Relaxed structures: TiZnAl

A uniaxial stress strained TiZnAl along [1-100]. Positive strain is tensile. The atoms and the rest of the lattice relaxed, so that the only stress is the imposed one.

TiZnAl (P63/mmc), relaxed in r2SCAN (our DFT code):
{"group": "P6_3/mmc", "cell": {"a": 4.251, "c": 5.867}, "sites": [["Al", "2d", "1/3", "2/3", 0.75], ["Ti", "2a", 0, 0, 0], ["Zn", "2c", "1/3", "2/3", 0.25]]}

TiZnAl (P63/mmc), relaxed in LDA (VASP):
{"group": "P6_3/mmc", "cell": {"a": 4.192, "c": 5.78}, "sites": [["Al", "2d", "1/3", "2/3", 0.75], ["Ti", "2a", 0, 0, 0], ["Zn", "2c", "1/3", "2/3", 0.25]]}

TiZnAl (P63/mmc), -2% uniaxial strain along [1-100], relaxed in r2SCAN (our DFT code):
{"group": "Cmcm", "cell": {"a": 4.268, "b": 7.216, "c": 5.9}, "sites": [["Al", "4c", 0, 0.3329, 0.25], ["Ti", "4a", 0, 0, 0], ["Zn", "4c", 0, 0.3318, 0.75]]}

TiZnAl (P63/mmc), -2% uniaxial strain along [1-100], relaxed in PBEsol (our DFT code):
{"group": "Cmcm", "cell": {"a": 4.254, "b": 7.189, "c": 5.86}, "sites": [["Al", "4c", 0, 0.3329, 0.25], ["Ti", "4a", 0, 0, 0], ["Zn", "4c", 0, 0.3317, 0.75]]}

TiZnAl (P63/mmc), -2% uniaxial strain along [1-100], relaxed in LDA (VASP):
{"group": "Cmcm", "cell": {"a": 4.21, "b": 7.115, "c": 5.813}, "sites": [["Al", "4c", 0, 0.3329, 0.25], ["Ti", "4a", 0, 0, 0], ["Zn", "4c", 0, 0.3316, 0.75]]}

TiZnAl (P63/mmc), -2% uniaxial strain along [1-100], relaxed in HSE06 (our DFT code):
{"group": "Cmcm", "cell": {"a": 4.298, "b": 7.257, "c": 5.852}, "sites": [["Al", "4c", 0, 0.3326, 0.25], ["Ti", "4a", 0, 0, 0], ["Zn", "4c", 0, 0.3318, 0.75]]}

TiZnAl (P63/mmc), -1% uniaxial strain along [1-100], relaxed in r2SCAN (our DFT code):
{"group": "Cmcm", "cell": {"a": 4.26, "b": 7.29, "c": 5.883}, "sites": [["Al", "4c", 0, 0.3331, 0.25], ["Ti", "4a", 0, 0, 0], ["Zn", "4c", 0, 0.3325, 0.75]]}

TiZnAl (P63/mmc), -1% uniaxial strain along [1-100], relaxed in PBEsol (our DFT code):
{"group": "Cmcm", "cell": {"a": 4.245, "b": 7.263, "c": 5.843}, "sites": [["Al", "4c", 0, 0.3331, 0.25], ["Ti", "4a", 0, 0, 0], ["Zn", "4c", 0, 0.3325, 0.75]]}

TiZnAl (P63/mmc), -1% uniaxial strain along [1-100], relaxed in LDA (VASP):
{"group": "Cmcm", "cell": {"a": 4.201, "b": 7.188, "c": 5.796}, "sites": [["Al", "4c", 0, 0.3332, 0.25], ["Ti", "4a", 0, 0, 0], ["Zn", "4c", 0, 0.3325, 0.75]]}

TiZnAl (P63/mmc), -1% uniaxial strain along [1-100], relaxed in HSE06 (our DFT code):
{"group": "Cmcm", "cell": {"a": 4.287, "b": 7.332, "c": 5.842}, "sites": [["Al", "4c", 0, 0.333, 0.25], ["Ti", "4a", 0, 0, 0], ["Zn", "4c", 0, 0.3326, 0.75]]}

TiZnAl (P63/mmc), +1% uniaxial strain along [1-100], relaxed in r2SCAN (our DFT code):
{"group": "Cmcm", "cell": {"a": 4.242, "b": 7.437, "c": 5.852}, "sites": [["Al", "4c", 0, 0.3335, 0.75], ["Ti", "4a", 0, 0, 0], ["Zn", "4c", 0, 0.3341, 0.25]]}

TiZnAl (P63/mmc), +1% uniaxial strain along [1-100], relaxed in PBEsol (our DFT code):
{"group": "Cmcm", "cell": {"a": 4.225, "b": 7.409, "c": 5.814}, "sites": [["Al", "4c", 0, 0.3335, 0.75], ["Ti", "4a", 0, 0, 0], ["Zn", "4c", 0, 0.3342, 0.25]]}

TiZnAl (P63/mmc), +1% uniaxial strain along [1-100], relaxed in LDA (VASP):
{"group": "Cmcm", "cell": {"a": 4.181, "b": 7.333, "c": 5.766}, "sites": [["Al", "4c", 0, 0.3335, 0.75], ["Ti", "4a", 0, 0, 0], ["Zn", "4c", 0, 0.3342, 0.25]]}

TiZnAl (P63/mmc), +1% uniaxial strain along [1-100], relaxed in HSE06 (our DFT code):
{"group": "Cmcm", "cell": {"a": 4.264, "b": 7.48, "c": 5.824}, "sites": [["Al", "4c", 0, 0.3336, 0.75], ["Ti", "4a", 0, 0, 0], ["Zn", "4c", 0, 0.3341, 0.25]]}

TiZnAl (P63/mmc), +2% uniaxial strain along [1-100], relaxed in r2SCAN (our DFT code):
{"group": "Cmcm", "cell": {"a": 4.232, "b": 7.511, "c": 5.839}, "sites": [["Al", "4c", 0, 0.3336, 0.75], ["Ti", "4a", 0, 0, 0], ["Zn", "4c", 0, 0.3349, 0.25]]}

TiZnAl (P63/mmc), +2% uniaxial strain along [1-100], relaxed in PBEsol (our DFT code):
{"group": "Cmcm", "cell": {"a": 4.215, "b": 7.483, "c": 5.801}, "sites": [["Al", "4c", 0, 0.3336, 0.75], ["Ti", "4a", 0, 0, 0], ["Zn", "4c", 0, 0.335, 0.25]]}

TiZnAl (P63/mmc), +2% uniaxial strain along [1-100], relaxed in LDA (VASP):
{"group": "Cmcm", "cell": {"a": 4.171, "b": 7.405, "c": 5.753}, "sites": [["Al", "4c", 0, 0.3336, 0.75], ["Ti", "4a", 0, 0, 0], ["Zn", "4c", 0, 0.3351, 0.25]]}

TiZnAl (P63/mmc), +2% uniaxial strain along [1-100], relaxed in HSE06 (our DFT code):
{"group": "Cmcm", "cell": {"a": 4.252, "b": 7.554, "c": 5.816}, "sites": [["Al", "4c", 0, 0.3339, 0.75], ["Ti", "4a", 0, 0, 0], ["Zn", "4c", 0, 0.3349, 0.25]]}

TiZnAl (P63/mmc), +2% uniaxial strain along [1-100], other dimensions held, relaxed in r2SCAN (our DFT code):
{"group": "Cmcm", "cell": {"a": 4.251, "b": 7.511, "c": 5.867}, "sites": [["Al", "4c", 0, 0.3336, 0.75], ["Ti", "4a", 0, 0, 0], ["Zn", "4c", 0, 0.3346, 0.25]]}

TiZnAl (P63/mmc), +2% uniaxial strain along [1-100], other dimensions held, relaxed in PBEsol (our DFT code):
{"group": "Cmcm", "cell": {"a": 4.235, "b": 7.483, "c": 5.828}, "sites": [["Al", "4c", 0, 0.3336, 0.75], ["Ti", "4a", 0, 0, 0], ["Zn", "4c", 0, 0.3347, 0.25]]}

TiZnAl (P63/mmc), +2% uniaxial strain along [1-100], other dimensions held, relaxed in LDA (VASP):
{"group": "Cmcm", "cell": {"a": 4.192, "b": 7.405, "c": 5.78}, "sites": [["Al", "4c", 0, 0.3335, 0.75], ["Ti", "4a", 0, 0, 0], ["Zn", "4c", 0, 0.3348, 0.25]]}

TiZnAl (P63/mmc), +2% uniaxial strain along [1-100], other dimensions held, relaxed in HSE06 (our DFT code):
{"group": "Cmcm", "cell": {"a": 4.276, "b": 7.554, "c": 5.832}, "sites": [["Al", "4c", 0, 0.3338, 0.75], ["Ti", "4a", 0, 0, 0], ["Zn", "4c", 0, 0.3345, 0.25]]}
